Relaxed structures from a DFT study of these cases:
- Fe on Ga's site with added H near the interface of amorphous SiO2 on amorphous InGaZnO4 (model 2)
- Fe on Ga's site near the interface of amorphous SiO2 on amorphous InGaZnO4 (model 2)

They can include metastable forms and reference structures, such as a clean host or a free molecule. Learned potentials proposed many of the starting structures, and made any amorphous part.

A periodic cell (FeGa19HIn20O150Si35Zn20, charge +1, net moment 5 μB), relaxed in r2SCAN:
246
Lattice="11 0 0 0 11 0 0 0 26.7144" pbc="T T T"
In 8.392 5.759 0.09
In 10.988 9.022 0.082
Zn 9.027 1.15 0.234
O 6.987 1.438 0.16
O 3.52 9.039 0.16
Zn 10.738 3.506 0.601
O 7.242 3.933 0.552
O 6.708 6.885 0.761
Zn 5.887 0.145 0.94
O 6.789 9.458 0.926
O 9.731 10.54 1.029
Ga 2.55 10.503 1.11
Zn 2.661 7.545 1.24
O 9.73 7.81 1.325
Zn 2.378 2.533 1.706
O 3.95 6.22 1.71
O 4.24 0.03 1.798
O 9.559 2.402 1.802
O 1.446 9.165 1.83
O 1.038 4.056 2.006
O 9.081 5.308 2.102
O 1.647 0.836 2.18
In 8.471 9.208 2.289
Zn 10.59 0.715 2.433
Zn 10.7 6.551 2.369
In 7.891 3.406 2.583
In 5.716 6.628 2.604
O 3.507 3.284 3.021
O 1.481 6.82 2.958
In 2.817 5.215 3.183
O 6.62 1.971 3.401
O 7.459 7.604 3.48
Ga 4.573 10.224 3.451
Ga 1.637 8.572 3.646
O 8.94 10.793 3.579
O 6.745 5.033 3.651
O 3.541 8.723 3.736
In 0.04 3.575 3.755
Ga 8.49 5.95 3.837
O 6.368 10.137 3.788
Zn 4.825 2.352 4.021
O 0.148 1.608 4.246
Zn 1.932 0.827 4.276
O 9.138 4.024 4.404
O 10.057 6.711 4.436
O 3.882 0.578 4.505
Ga 7.353 0.623 4.459
O 4.421 6.203 4.452
O 0.91 9.987 4.637
Zn 10.115 0.05 5.14
O 1.522 4.615 5.062
Zn 6.876 8.621 5.141
Ga 5.736 5.091 5.334
Ga 3.713 7.656 5.483
O 4.585 3.583 5.635
O 1.797 7.754 5.573
O 8.663 1.265 5.694
O 5.03 8.936 6.008
Ga 2.752 3.576 6.081
In 0.248 6.298 6.117
O 8.29 9.505 6.136
O 6.209 0.916 6.222
O 2.326 1.768 6.224
O 6.629 6.669 6.168
In 9.041 3.204 6.407
O 7.06 4.173 6.403
Ga 1.097 9.448 6.482
In 4.342 10.997 6.504
O 10.981 10.943 6.924
O 9.577 5.262 7.094
O 3.947 6.619 7.1
Zn 6.114 2.652 7.242
Zn 7.87 0.32 7.319
Ga 7.779 5.734 7.308
O 2.694 9.885 7.288
Ga 0.887 1.459 7.395
O 10.856 2.971 7.448
Zn 5.553 7.676 7.54
O 10.87 8.295 7.458
Ga 9.043 8.77 7.606
O 2.723 4.048 7.851
O 7.958 2.226 8.14
O 1.048 6.093 8.208
Ga 2.908 5.865 8.382
O 8.199 7.306 8.368
O 4.468 0.667 8.559
Zn 0.074 4.446 8.703
Zn 3.363 2.476 8.818
O 8.384 10.067 8.806
O 5.341 3.188 8.949
O 5.442 8.81 9.013
O 1.698 1.425 9.054
O 7.333 5.01 9.083
H 5.633 6.335 9.119
Ga 0.675 7.828 9.244
In 3.546 9.745 9.192
O 2.608 7.746 9.591
Ga 8.596 2.731 9.794
Fe 5.647 4.925 9.772
Ga 8.771 6.155 9.843
O 3.822 5.443 10.005
O 0.513 9.595 10.012
Zn 9.828 10.594 10.041
O 9.98 1.536 10.082
O 9.55 4.383 10.162
O 10.338 7.105 10.258
In 7.026 8.957 10.322
In 5.348 1.386 10.404
Ga 0.713 2.031 10.47
O 1.104 3.859 10.737
O 3.692 2.594 10.784
O 7.352 2.159 11.074
O 3.476 10.619 11.056
Ga 3.595 7.131 11.197
O 7.864 7.115 11.153
O 6.087 10.64 11.297
Ga 2.864 4.077 11.481
O 8.718 9.756 11.536
O 5.907 4.802 11.64
In 1.546 10.149 11.738
O 5.257 7.874 11.818
Zn 10.662 4.702 11.91
O 0.875 1.131 12.043
O 2.903 5.781 12.323
In 9.652 7.973 12.262
O 2.678 8.345 12.348
In 7.59 0.394 12.489
Zn 6.919 3.441 12.598
In 6.671 6.432 12.767
In 4.377 9.691 12.766
O 10.775 6.335 12.855
O 2.707 3.413 13.246
Zn 1.439 7.097 13.264
O 0.288 9.119 13.305
O 6.162 1.911 13.449
O 8.093 4.752 13.474
O 10.389 3.513 13.575
O 8.998 0.774 13.828
In 1.042 2.154 13.8
O 8.148 7.603 13.81
O 2.418 10.591 13.791
O 5.652 10.543 14.138
In 3.423 5.051 14.275
O 5.263 6.219 14.388
Si 9.2 4.136 14.533
Si 1.133 9.915 14.485
Si 5.616 1.061 14.73
O 0.168 0.121 15.014
Si 9.526 0.03 15.131
O 2.163 6.505 15.119
O 4.145 1.551 15.211
Si 8.161 8.145 15.34
O 8.95 9.539 15.285
O 8.338 3.062 15.393
O 1.683 2.633 15.632
O 4.026 8.256 15.573
O 9.847 5.075 15.71
Si 5.294 7.247 15.68
O 1.453 8.945 15.729
O 6.592 8.169 15.767
O 6.595 1.234 16.019
Si 3.175 2.449 16.122
Si 2.53 7.795 16.056
O 3.918 3.998 16.154
O 9.169 0.812 16.488
Si 7.997 1.916 16.473
O 8.876 7.289 16.488
O 5.094 6.252 16.942
Si 9.399 5.878 17.055
Si 4.662 4.779 17.433
O 3.114 1.941 17.634
O 2.576 7.568 17.636
O 5.922 3.928 17.884
O 8.23 5.118 17.877
O 7.992 2.48 17.982
O 10.558 6.191 18.142
O 0.726 0.786 18.41
Si 7.415 3.882 18.517
O 3.622 4.859 18.638
Si 1.996 1.773 18.783
Si 2.58 7.937 19.213
O 1.385 3.191 19.254
O 9.862 9.776 19.271
O 2.998 9.469 19.491
Si 10.842 0.057 19.576
Si 10.852 6.557 19.704
O 1.124 7.546 19.768
O 2.888 1.096 19.956
O 3.642 7.048 20.027
O 7.395 3.908 20.128
Si 3.789 5.455 20.149
O 9.909 1.137 20.367
O 9.682 7.424 20.437
O 0.123 5.156 20.493
Si 2.557 10.628 20.542
Si 9.285 8.987 20.616
O 0.958 10.53 20.642
Si 1.249 3.995 20.655
O 5.252 5.226 20.718
O 2.65 4.733 21.027
O 7.694 9.045 20.983
Si 6.498 4.456 21.368
Si 9.388 0.586 21.811
O 0.975 2.873 21.79
O 7.766 0.534 21.922
O 9.819 9.974 21.85
O 3.189 10.529 21.998
O 5.886 3.244 22.248
Si 7.234 10.007 22.238
O 7.328 5.488 22.263
O 5.641 9.875 22.328
O 10.04 1.511 22.96
Si 4.402 10.62 23.035
Si 0.462 2.263 23.187
O 4.893 1.106 23.416
O 9.606 4.969 23.412
O 8.828 7.394 23.393
Si 8.253 5.874 23.528
Si 5.323 2.639 23.616
O 7.827 9.716 23.731
O 1.388 1.215 24.034
O 3.965 3.375 24.186
O 0.475 3.475 24.244
O 0.926 6.008 24.291
Si 8.864 8.661 24.401
O 3.89 9.916 24.389
Si 10.77 4.888 24.503
O 6.471 2.832 24.76
O 3.204 7.35 24.817
O 7.543 5.628 24.932
O 10.294 9.186 24.868
Si 2.045 6.372 25.401
Si 3.996 8.655 25.381
O 5.576 8.309 25.471
Si 1.211 1.259 25.658
Si 3.467 3.525 25.714
O 8.16 8.166 25.813
O 2.749 4.957 25.923
O 10.228 4.903 26.057
O 10.791 1.818 26.209
O 2.387 2.357 26.259
O 1.532 10.803 26.281
Si 6.369 2.901 26.377
O 1.293 7.141 26.613
Si 6.734 8.229 26.562
O 4.761 3.173 26.677

A periodic cell (FeGa19HIn20O150Si35Zn20, charge +1, net moment 3 μB), relaxed in r2SCAN:
246
Lattice="11 0 0 0 11 0 0 0 26.7144" pbc="T T T"
In 8.405 5.77 0.1
In 10.993 9.012 0.071
Zn 9.039 1.136 0.233
O 6.998 1.435 0.159
O 3.523 9.033 0.155
O 7.257 3.932 0.549
Zn 10.739 3.496 0.596
O 6.71 6.888 0.762
O 6.79 9.459 0.926
Zn 5.894 0.15 0.95
O 9.742 10.523 1.01
Ga 2.552 10.497 1.099
Zn 2.666 7.541 1.24
O 9.733 7.786 1.309
Zn 2.37 2.531 1.691
O 3.952 6.221 1.719
O 4.24 0.024 1.795
O 9.57 2.391 1.812
O 1.454 9.155 1.828
O 1.04 4.06 1.994
O 9.083 5.305 2.113
O 1.633 0.831 2.156
In 8.483 9.197 2.277
Zn 10.577 0.69 2.444
Zn 10.704 6.546 2.377
In 7.897 3.406 2.582
In 5.719 6.63 2.607
O 3.514 3.286 2.985
O 1.48 6.815 2.982
In 2.824 5.212 3.192
O 6.625 1.962 3.382
O 7.457 7.601 3.489
Ga 4.572 10.227 3.456
Ga 1.651 8.572 3.647
O 8.957 10.762 3.571
In 0.045 3.564 3.738
O 6.744 5.033 3.654
O 3.551 8.718 3.737
O 6.366 10.141 3.786
Ga 8.489 5.943 3.85
Zn 4.827 2.356 3.989
Zn 1.935 0.796 4.23
O 0.181 1.609 4.27
Ga 7.382 0.611 4.424
O 9.153 4.019 4.404
O 3.868 0.592 4.484
O 4.423 6.213 4.465
O 10.05 6.713 4.455
O 0.945 9.984 4.644
O 1.524 4.596 5.061
Zn 6.854 8.632 5.132
Zn 10.127 0.075 5.161
Ga 5.736 5.097 5.344
Ga 3.719 7.663 5.497
O 4.571 3.595 5.593
O 1.805 7.757 5.604
O 8.629 1.259 5.682
O 5.011 8.965 6.021
Ga 2.756 3.566 6.085
In 0.248 6.304 6.122
O 6.163 0.905 6.245
O 6.623 6.653 6.209
O 8.249 9.483 6.165
O 2.412 1.738 6.315
In 9.064 3.165 6.396
O 7.106 4.169 6.355
In 4.28 0.075 6.517
Ga 1.099 9.448 6.49
O 0.003 10.935 6.956
O 9.588 5.235 7.13
O 3.957 6.645 7.132
Zn 6.152 2.644 7.178
Zn 7.836 0.304 7.306
Ga 7.762 5.674 7.341
O 2.691 9.923 7.327
Ga 0.932 1.429 7.441
O 10.86 2.916 7.465
Zn 5.567 7.721 7.528
O 10.852 8.289 7.462
Ga 9.019 8.723 7.607
O 2.59 4.049 7.852
O 7.949 2.227 8.13
O 1.056 6.125 8.231
O 5.178 3.776 8.43
Ga 2.916 5.838 8.371
O 8.172 7.252 8.395
O 4.504 0.763 8.647
Zn 0.075 4.452 8.633
Zn 3.379 2.505 8.785
O 8.384 10.036 8.808
O 1.714 1.428 9.127
O 5.434 8.758 9.078
O 7.313 4.928 9.181
H 5.636 6.064 9.194
Ga 0.682 7.833 9.248
In 3.554 9.731 9.207
O 2.61 7.788 9.625
Ga 8.552 2.752 9.774
Fe 5.585 4.707 9.795
Ga 8.769 6.139 9.877
O 3.808 5.482 10.021
O 0.56 9.618 10.006
Zn 9.867 10.587 9.978
O 9.92 1.538 10.156
O 9.58 4.382 10.151
O 10.327 7.138 10.263
In 7.071 8.96 10.322
Ga 0.656 2.039 10.481
O 4.082 2.918 10.645
In 5.124 1.162 10.679
O 1.139 3.835 10.769
O 7.279 2.167 11.033
O 3.541 10.64 11.112
Ga 3.598 7.119 11.203
O 7.872 7.134 11.172
O 6.149 10.54 11.433
Ga 2.888 4.075 11.477
O 8.791 9.776 11.515
O 5.936 4.869 11.571
In 1.557 10.154 11.757
Zn 10.687 4.714 11.887
O 5.233 7.841 11.89
O 0.913 1.139 12.05
O 2.894 5.776 12.344
In 9.67 7.985 12.265
O 2.665 8.349 12.348
In 7.727 0.463 12.388
Zn 6.868 3.43 12.561
In 6.683 6.452 12.781
O 10.777 6.333 12.851
In 4.37 9.598 12.891
O 2.753 3.372 13.216
Zn 1.44 7.085 13.27
O 0.283 9.125 13.317
O 6.122 1.855 13.386
O 8.052 4.738 13.436
O 10.379 3.539 13.561
O 9.039 0.826 13.822
In 1.032 2.183 13.796
O 8.175 7.595 13.821
O 2.416 10.575 13.81
In 3.409 5.026 14.281
O 5.566 10.515 14.252
O 5.275 6.169 14.401
Si 9.177 4.157 14.505
Si 1.124 9.91 14.504
Si 5.589 1.058 14.722
O 0.169 0.118 15.042
Si 9.524 0.056 15.129
O 2.148 6.483 15.126
O 4.132 1.604 15.192
Si 8.16 8.164 15.339
O 8.908 9.58 15.258
O 8.328 3.084 15.372
O 4.02 8.224 15.525
O 1.671 2.687 15.619
O 9.8 5.122 15.675
Si 5.294 7.221 15.673
O 6.586 8.149 15.749
O 1.45 8.928 15.737
O 6.58 1.281 15.994
Si 3.157 2.471 16.122
Si 2.529 7.776 16.052
O 3.898 4.018 16.174
O 9.152 0.838 16.48
Si 7.983 1.946 16.459
O 8.892 7.345 16.505
Si 9.38 5.907 17.041
O 5.084 6.263 16.958
Si 4.646 4.791 17.451
O 3.091 1.933 17.62
O 2.607 7.568 17.632
O 5.904 3.936 17.894
O 8.196 5.154 17.851
O 7.99 2.515 17.966
O 10.548 6.177 18.129
O 0.714 0.787 18.409
Si 7.405 3.91 18.509
O 3.609 4.868 18.656
Si 1.985 1.772 18.782
Si 2.582 7.937 19.211
O 1.383 3.193 19.253
O 9.857 9.774 19.266
O 2.995 9.469 19.487
Si 10.836 0.055 19.577
Si 10.846 6.553 19.69
O 1.118 7.541 19.74
O 2.884 1.096 19.948
O 3.632 7.052 20.046
O 7.396 3.938 20.119
Si 3.779 5.458 20.17
O 9.903 1.135 20.366
O 9.679 7.421 20.423
O 0.116 5.155 20.484
Si 2.555 10.629 20.539
Si 9.28 8.983 20.61
O 0.956 10.53 20.639
Si 1.24 3.993 20.656
O 5.24 5.225 20.738
O 2.636 4.733 21.041
O 7.69 9.039 20.977
Si 6.498 4.459 21.372
Si 9.382 0.582 21.81
O 0.96 2.867 21.784
O 9.816 9.97 21.844
O 7.76 0.528 21.915
O 3.192 10.534 21.992
O 5.902 3.231 22.24
Si 7.231 10 22.234
O 7.324 5.487 22.273
O 5.639 9.863 22.323
O 10.032 1.505 22.961
Si 4.404 10.615 23.032
Si 0.454 2.259 23.185
O 4.906 1.098 23.415
O 9.607 4.972 23.412
O 8.822 7.394 23.388
Si 8.253 5.874 23.535
Si 5.337 2.631 23.612
O 7.829 9.717 23.726
O 1.386 1.211 24.025
O 3.98 3.369 24.178
O 0.471 3.471 24.24
O 0.931 6.001 24.291
Si 8.865 8.66 24.398
O 3.888 9.909 24.383
Si 10.771 4.886 24.504
O 6.487 2.827 24.755
O 3.209 7.343 24.811
O 7.551 5.63 24.942
O 10.301 9.175 24.856
Si 2.053 6.364 25.399
Si 3.998 8.65 25.376
O 5.58 8.307 25.467
Si 1.217 1.252 25.651
Si 3.479 3.518 25.707
O 8.161 8.172 25.811
O 2.76 4.949 25.916
O 10.231 4.899 26.058
O 10.798 1.813 26.205
O 2.397 2.349 26.247
O 1.54 10.794 26.266
Si 6.384 2.899 26.373
O 1.302 7.132 26.612
Si 6.735 8.231 26.561
O 4.775 3.168 26.669

A periodic cell (FeGa19HIn20O150Si35Zn20, charge -1, net moment 5 μB), relaxed in r2SCAN:
246
Lattice="11 0 0 0 11 0 0 0 26.7144" pbc="T T T"
In 8.407 5.833 0.139
In 0.013 9.006 0.078
Zn 9.032 1.105 0.232
O 7.015 1.462 0.167
O 3.495 9.031 0.16
Zn 10.699 3.496 0.617
O 7.225 3.98 0.552
O 6.716 6.984 0.778
O 6.825 9.568 0.967
O 9.768 10.501 1.01
Ga 2.57 10.5 1.122
Zn 2.668 7.532 1.261
O 9.722 7.737 1.262
Zn 6.059 0.347 1.386
Zn 2.349 2.518 1.732
O 3.964 6.2 1.695
O 9.522 2.366 1.774
O 1.441 9.153 1.825
O 4.254 10.993 1.842
O 1.012 4.029 2.011
O 9.077 5.277 2.104
O 1.647 0.816 2.169
In 8.494 9.146 2.292
Zn 10.577 0.683 2.437
Zn 10.697 6.509 2.375
In 7.865 3.368 2.571
In 5.721 6.605 2.611
O 3.565 3.286 2.938
O 1.491 6.795 2.918
O 6.557 1.803 3.211
In 2.836 5.196 3.191
O 7.471 7.554 3.491
Ga 4.529 10.172 3.492
O 8.906 10.742 3.543
O 6.727 4.974 3.63
Ga 1.612 8.54 3.652
O 3.513 8.669 3.73
In 0.035 3.572 3.787
O 6.33 10.082 3.8
Ga 8.487 5.897 3.862
Zn 4.789 2.294 4.018
O 0.124 1.589 4.197
Zn 1.904 0.797 4.311
O 9.104 3.993 4.379
O 4.425 6.185 4.438
O 10.078 6.668 4.396
O 3.859 0.54 4.541
Ga 7.335 0.564 4.453
O 0.9 9.974 4.619
O 1.527 4.602 5.039
Zn 10.079 0.052 5.128
Zn 6.851 8.545 5.192
Ga 5.725 5.061 5.339
Ga 3.685 7.623 5.493
O 1.756 7.733 5.542
O 8.627 1.303 5.615
O 4.545 3.561 5.577
O 5.014 8.865 6.019
Ga 2.734 3.554 6.089
In 0.226 6.294 6.138
O 6.631 6.624 6.147
O 8.292 9.485 6.107
O 6.201 0.881 6.187
O 2.245 1.77 6.188
In 9.023 3.196 6.418
O 7.025 4.133 6.4
Ga 1.067 9.453 6.469
In 4.386 10.907 6.523
O 10.948 10.938 6.919
O 9.546 5.267 7.009
O 3.846 6.571 7.059
Zn 7.904 0.326 7.285
Zn 6.135 2.595 7.262
O 2.67 9.861 7.262
Ga 0.851 1.454 7.404
O 10.852 2.991 7.449
Ga 7.741 5.691 7.352
O 10.86 8.286 7.449
Ga 9.024 8.745 7.589
Zn 5.484 7.513 7.665
O 2.677 4.013 7.857
O 8.019 2.185 8.114
O 1.032 6.089 8.231
Ga 2.893 5.815 8.402
O 8.205 7.285 8.369
O 4.412 0.671 8.529
Zn 3.315 2.448 8.843
Zn 0.147 4.408 8.76
O 8.395 10.061 8.777
O 5.357 3.147 8.926
H 5.681 6.258 8.858
O 5.454 8.944 8.92
O 1.625 1.39 9.072
O 7.519 4.872 9.101
Ga 0.675 7.844 9.24
In 3.526 9.76 9.177
O 2.596 7.794 9.592
Ga 8.562 2.851 9.747
Fe 5.674 4.79 9.79
Ga 8.796 6.13 9.843
O 3.731 5.444 10.045
O 0.504 9.614 10.011
Zn 9.836 10.636 9.978
O 9.914 1.581 10.132
O 9.655 4.398 10.224
O 10.341 7.134 10.267
In 7.007 8.962 10.267
In 5.309 1.416 10.38
Ga 0.668 2.04 10.486
O 3.647 2.559 10.818
O 1.126 3.85 10.764
O 3.471 10.642 11.042
O 7.341 2.232 11.055
O 7.87 7.122 11.14
Ga 3.577 7.122 11.172
O 6.102 10.675 11.287
Ga 2.904 4.093 11.459
O 8.725 9.773 11.494
O 5.862 4.811 11.707
In 1.549 10.168 11.731
O 5.255 7.884 11.765
Zn 10.699 4.712 11.942
O 0.821 1.125 12.055
In 9.648 7.989 12.232
In 7.686 0.481 12.351
O 2.869 5.818 12.352
O 2.696 8.377 12.352
Zn 6.886 3.454 12.625
In 6.66 6.453 12.737
In 4.42 9.715 12.694
O 10.764 6.357 12.882
Zn 1.438 7.126 13.244
O 2.724 3.454 13.266
O 0.283 9.131 13.31
O 6.204 1.868 13.445
O 8.092 4.742 13.52
O 10.406 3.497 13.603
In 1.105 2.158 13.784
O 8.13 7.619 13.805
O 2.38 10.658 13.794
O 8.934 0.742 13.87
O 5.563 10.51 14.189
In 3.431 5.099 14.258
O 5.264 6.271 14.399
Si 9.212 4.114 14.547
Si 1.118 9.945 14.483
Si 5.62 1.036 14.715
O 0.141 0.126 15.039
O 2.163 6.534 15.136
Si 9.508 0.011 15.152
O 4.171 1.604 15.199
Si 8.158 8.134 15.338
O 8.986 9.503 15.336
O 8.353 3.053 15.436
O 1.687 2.616 15.65
O 4.027 8.288 15.626
O 9.877 5.045 15.735
Si 5.296 7.285 15.693
O 1.459 8.983 15.736
O 6.597 8.2 15.793
O 6.584 1.214 16.025
Si 3.191 2.479 16.108
Si 2.523 7.824 16.06
O 3.917 4.038 16.16
O 9.147 0.781 16.52
Si 7.981 1.891 16.484
O 8.838 7.24 16.485
O 5.108 6.283 16.96
Si 9.416 5.858 17.057
Si 4.672 4.806 17.429
O 3.15 1.979 17.632
O 2.548 7.583 17.647
O 5.936 3.959 17.881
O 8.285 5.082 17.923
O 7.958 2.448 18.005
O 10.574 6.224 18.138
O 0.754 0.808 18.399
Si 7.419 3.867 18.528
O 3.647 4.873 18.652
Si 2.024 1.8 18.766
Si 2.583 7.952 19.216
O 1.401 3.209 19.254
O 9.891 9.793 19.259
O 3.003 9.485 19.491
Si 10.864 0.082 19.56
Si 10.861 6.574 19.702
O 1.137 7.555 19.8
O 2.913 1.119 19.941
O 3.657 7.07 20.026
O 7.379 3.906 20.142
Si 3.802 5.476 20.157
O 9.922 1.162 20.34
O 9.69 7.446 20.432
O 0.121 5.166 20.486
Si 2.575 10.656 20.534
Si 9.3 9.011 20.602
O 0.976 10.569 20.638
Si 1.256 4.011 20.655
O 5.253 5.25 20.758
O 2.649 4.763 21.027
O 7.708 9.072 20.966
Si 6.496 4.457 21.39
Si 9.394 0.615 21.784
O 0.985 2.888 21.789
O 9.833 10.006 21.828
O 7.771 0.562 21.877
O 3.219 10.562 21.982
Si 7.249 10.036 22.226
O 5.88 3.235 22.25
O 7.331 5.473 22.297
O 5.659 9.879 22.328
O 10.037 1.539 22.935
Si 4.417 10.62 23.043
Si 0.463 2.28 23.188
O 4.927 1.097 23.437
O 9.624 5.031 23.422
O 8.777 7.439 23.386
Si 5.337 2.637 23.634
Si 8.254 5.905 23.556
O 7.87 9.785 23.709
O 1.382 1.224 24.026
O 3.972 3.363 24.186
O 0.46 3.491 24.237
O 0.96 6.006 24.29
Si 8.865 8.7 24.406
O 3.861 9.899 24.363
Si 10.78 4.912 24.522
O 6.494 2.853 24.759
O 3.252 7.338 24.82
O 10.323 9.162 24.848
O 7.569 5.671 24.969
Si 2.08 6.37 25.403
Si 4.003 8.67 25.394
O 5.593 8.394 25.493
Si 1.216 1.256 25.66
Si 3.478 3.513 25.722
O 8.146 8.265 25.817
O 2.773 4.952 25.917
O 10.234 4.918 26.066
O 10.79 1.813 26.192
O 2.386 2.359 26.245
O 1.557 10.804 26.27
Si 6.391 2.912 26.385
O 1.318 7.14 26.599
Si 6.738 8.349 26.605
O 4.776 3.16 26.666

A periodic cell (FeGa19HIn20O150Si35Zn20, net moment 2 μB), relaxed in r2SCAN:
246
Lattice="11 0 0 0 11 0 0 0 26.7144" pbc="T T T"
O 6.994 1.426 0.141
In 8.408 5.771 0.124
In 10.99 8.995 0.081
Zn 9.034 1.112 0.232
O 3.509 9.02 0.152
Zn 10.722 3.477 0.61
O 7.248 3.928 0.551
O 6.71 6.894 0.773
O 6.791 9.465 0.934
Zn 5.91 0.171 1.008
O 9.741 10.499 1.01
Ga 2.546 10.487 1.107
Zn 2.663 7.526 1.253
O 9.72 7.755 1.301
Zn 2.356 2.517 1.71
O 3.958 6.209 1.721
O 4.237 0.001 1.802
O 9.541 2.362 1.789
O 1.444 9.142 1.828
O 1.023 4.036 2.002
O 9.078 5.282 2.118
O 1.632 0.815 2.159
In 8.475 9.168 2.291
Zn 10.695 6.529 2.394
Zn 10.566 0.677 2.45
In 7.886 3.379 2.589
In 5.719 6.612 2.626
O 3.538 3.284 2.952
O 1.485 6.801 2.963
In 2.834 5.2 3.206
O 6.606 1.915 3.348
O 7.459 7.572 3.507
Ga 4.564 10.201 3.465
O 8.942 10.739 3.565
O 6.737 5.006 3.659
Ga 1.646 8.553 3.655
O 3.543 8.695 3.735
In 0.051 3.564 3.769
O 6.358 10.104 3.79
Ga 8.486 5.907 3.869
Zn 4.818 2.337 3.996
O 0.158 1.593 4.241
Zn 1.924 0.79 4.266
Ga 7.356 0.587 4.44
O 9.14 3.992 4.394
O 10.061 6.678 4.442
O 3.868 0.57 4.49
O 4.426 6.2 4.472
O 0.934 9.972 4.639
O 1.531 4.591 5.049
Zn 10.114 0.048 5.154
Zn 6.843 8.592 5.164
Ga 5.733 5.072 5.366
Ga 3.709 7.64 5.516
O 4.548 3.582 5.575
O 1.792 7.745 5.588
O 8.631 1.238 5.662
O 5.01 8.926 6.029
Ga 2.744 3.548 6.088
In 0.234 6.305 6.148
O 6.174 0.891 6.22
O 6.612 6.606 6.245
O 8.258 9.45 6.162
O 2.362 1.726 6.261
In 9.048 3.141 6.396
O 7.1 4.128 6.35
In 4.308 0.035 6.516
Ga 1.089 9.442 6.491
O 10.991 10.926 6.947
O 9.586 5.222 7.104
O 3.918 6.626 7.139
Zn 6.141 2.622 7.232
Zn 7.853 0.287 7.308
O 2.688 9.911 7.31
Ga 0.915 1.426 7.434
O 10.857 2.921 7.432
Ga 7.751 5.61 7.392
O 10.849 8.277 7.455
Zn 5.545 7.652 7.582
Ga 9.007 8.689 7.619
O 2.545 4.024 7.848
O 7.949 2.18 8.113
O 1.06 6.128 8.243
O 5.167 3.796 8.433
Ga 2.917 5.793 8.398
O 8.17 7.215 8.405
O 4.498 0.778 8.602
Zn 0.096 4.437 8.634
Zn 3.365 2.517 8.813
O 8.396 10.018 8.804
O 5.46 8.846 9.025
O 1.675 1.429 9.117
H 5.719 6.178 9.14
O 7.453 4.771 9.199
In 3.551 9.738 9.196
Ga 0.695 7.844 9.256
O 2.622 7.804 9.633
Ga 8.492 2.879 9.734
Fe 5.605 4.819 9.729
Ga 8.793 6.117 9.888
O 0.564 9.643 9.989
Zn 9.87 10.637 9.958
O 9.869 1.6 10.146
O 3.748 5.43 10.063
O 9.679 4.411 10.175
O 10.329 7.175 10.264
In 7.064 8.957 10.326
Ga 0.623 2.068 10.473
In 5.158 1.175 10.632
O 3.955 2.786 10.682
O 1.163 3.838 10.795
O 7.256 2.198 11.004
O 3.55 10.653 11.084
Ga 3.598 7.118 11.205
O 7.889 7.139 11.167
O 6.167 10.563 11.432
Ga 2.929 4.107 11.457
O 8.802 9.802 11.503
O 5.888 4.92 11.58
In 1.568 10.181 11.741
O 5.246 7.866 11.848
Zn 10.735 4.738 11.903
O 0.868 1.145 12.037
In 7.771 0.525 12.33
In 9.672 8.007 12.256
O 2.869 5.819 12.37
O 2.686 8.386 12.351
Zn 6.806 3.471 12.517
In 6.683 6.456 12.765
In 4.401 9.634 12.839
O 10.779 6.363 12.865
O 2.785 3.413 13.223
Zn 1.445 7.124 13.267
O 0.295 9.145 13.315
O 6.158 1.868 13.387
O 8.049 4.733 13.443
O 10.394 3.545 13.566
O 9.014 0.826 13.839
In 1.076 2.207 13.763
O 8.166 7.612 13.819
O 2.408 10.634 13.795
In 3.423 5.071 14.273
O 5.544 10.525 14.258
O 5.28 6.216 14.411
Si 9.18 4.153 14.497
Si 1.131 9.946 14.493
Si 5.604 1.069 14.707
O 0.166 0.136 15.046
Si 9.526 0.06 15.133
O 2.155 6.517 15.137
O 4.155 1.638 15.186
Si 8.166 8.171 15.338
O 8.938 9.573 15.276
O 8.344 3.088 15.39
O 1.678 2.684 15.612
O 4.032 8.259 15.567
O 9.808 5.119 15.674
Si 5.303 7.255 15.688
O 1.471 8.973 15.735
O 6.599 8.178 15.774
O 6.585 1.279 15.996
Si 3.168 2.493 16.106
Si 2.534 7.81 16.056
O 3.897 4.047 16.175
O 9.151 0.832 16.493
Si 7.986 1.942 16.459
O 8.887 7.336 16.505
Si 9.388 5.902 17.033
O 5.097 6.286 16.971
Si 4.652 4.812 17.446
O 3.102 1.956 17.61
O 2.588 7.585 17.64
O 5.908 3.953 17.894
O 8.218 5.147 17.866
O 7.98 2.508 17.973
O 10.557 6.185 18.125
O 0.725 0.796 18.404
Si 7.407 3.909 18.508
O 3.618 4.881 18.659
Si 1.997 1.785 18.767
Si 2.579 7.945 19.216
O 1.388 3.199 19.251
O 9.874 9.778 19.262
O 2.993 9.477 19.495
Si 10.845 0.067 19.569
Si 10.848 6.555 19.685
O 1.12 7.545 19.758
O 2.897 1.107 19.936
O 3.633 7.062 20.049
O 7.389 3.938 20.122
Si 3.781 5.468 20.17
O 9.9 1.14 20.355
O 9.679 7.425 20.418
O 0.115 5.157 20.482
Si 2.561 10.647 20.538
Si 9.288 8.988 20.602
O 0.962 10.557 20.643
Si 1.243 3.998 20.654
O 5.239 5.236 20.752
O 2.636 4.742 21.039
O 7.697 9.046 20.968
Si 6.492 4.455 21.375
Si 9.384 0.586 21.8
O 0.966 2.87 21.782
O 9.821 9.976 21.836
O 7.763 0.531 21.907
O 3.202 10.554 21.989
O 5.889 3.222 22.234
Si 7.237 10.003 22.23
O 7.319 5.47 22.29
O 5.644 9.862 22.319
O 10.034 1.51 22.95
Si 4.411 10.611 23.035
Si 0.458 2.257 23.183
O 4.92 1.089 23.43
O 9.607 4.971 23.42
O 8.808 7.392 23.388
Si 8.25 5.869 23.549
Si 5.337 2.628 23.615
O 7.84 9.722 23.718
O 1.384 1.204 24.021
O 3.974 3.359 24.175
O 0.472 3.468 24.237
O 0.931 5.993 24.294
Si 8.862 8.656 24.402
O 3.885 9.892 24.373
Si 10.77 4.879 24.513
O 6.49 2.839 24.75
O 3.212 7.332 24.807
O 10.303 9.156 24.858
O 7.558 5.633 24.96
Si 2.055 6.355 25.401
Si 3.994 8.641 25.38
O 5.576 8.305 25.474
Si 1.214 1.242 25.65
Si 3.475 3.505 25.707
O 8.15 8.184 25.811
O 2.762 4.94 25.912
O 10.23 4.887 26.064
O 10.793 1.8 26.194
O 2.391 2.341 26.24
O 1.543 10.786 26.262
Si 6.384 2.894 26.372
O 1.305 7.123 26.611
Si 6.73 8.237 26.573
O 4.773 3.154 26.66
